Computed properties of TaNbV3 (Cm)

This crystal was modelled from TaNb4 (I4/m; itself a constructed crystal) by replacing 75% of the Nb by V in an ordered pattern.

How was it computed?
r2SCAN: meta-GGA DFT, gave the structure
PBEsol: plane-wave DFT, relaxed for itself
PET-MAD-S 1.6: machine-learned potential, relaxed for itself

Computing times, on virtual CPUs of a shared AMD EPYC server
Method | k-points | One run
r2SCAN | 11×11×11 | 3.3 min on 1 CPU
PBEsol | 11×11×11 | 2 min on 1 CPU
PET-MAD-S 1.6 | n/a | 1.1 s on 1 CPU
One run is the wall time to compute the 5-atom cell from scratch, at fixed geometry with those k-points, plus any analysis of its bands, orbitals and charges, which differs between methods.

The density of states is a broadened average over interpolated bands, and can be 20% or more from the value at the Fermi level itself.

Where are the atoms?
data_TaNbV3
_symmetry_space_group_name_H-M 'Cm'
_symmetry_Int_Tables_number 8
_cell_length_a 9.885
_cell_length_b 3.12
_cell_length_c 6.856
_cell_angle_alpha 90
_cell_angle_beta 133.79
_cell_angle_gamma 90
loop_
_atom_site_label
_atom_site_fract_x
_atom_site_fract_y
_atom_site_fract_z
V1 0.1849 0 0.7776
Nb1 0.8086 0 0.2066
V2 0.6176 0 0.4288
V3 0.3963 0 0.5941
Ta1 0.9927 0 0.9928

What does the calculation predict?
Property | r2SCAN | PBEsol | PET-MAD-S 1.6
Formation energy (eV/atom) | 0.053 | 0.053 | 0.036
Volume per atom (Å³) | 15.27 | 14.89 | 15.55
Bulk modulus (GPa) | n/a | 192 | 148
Density of states within 0.4 eV of E_F (states/eV per atom) | 1.42 | 1.47 | n/a
Shear modulus (GPa) | n/a | 28 | 29
Debye temperature from elasticity (K) | n/a | 238 | 243

It has no band gap in r2SCAN, and the states at the Fermi level are mainly V d.

What is known of its stability?
At 0 K, r2SCAN finds no imaginary vibration at the zone centre. In r2SCAN it is unstable against its elements.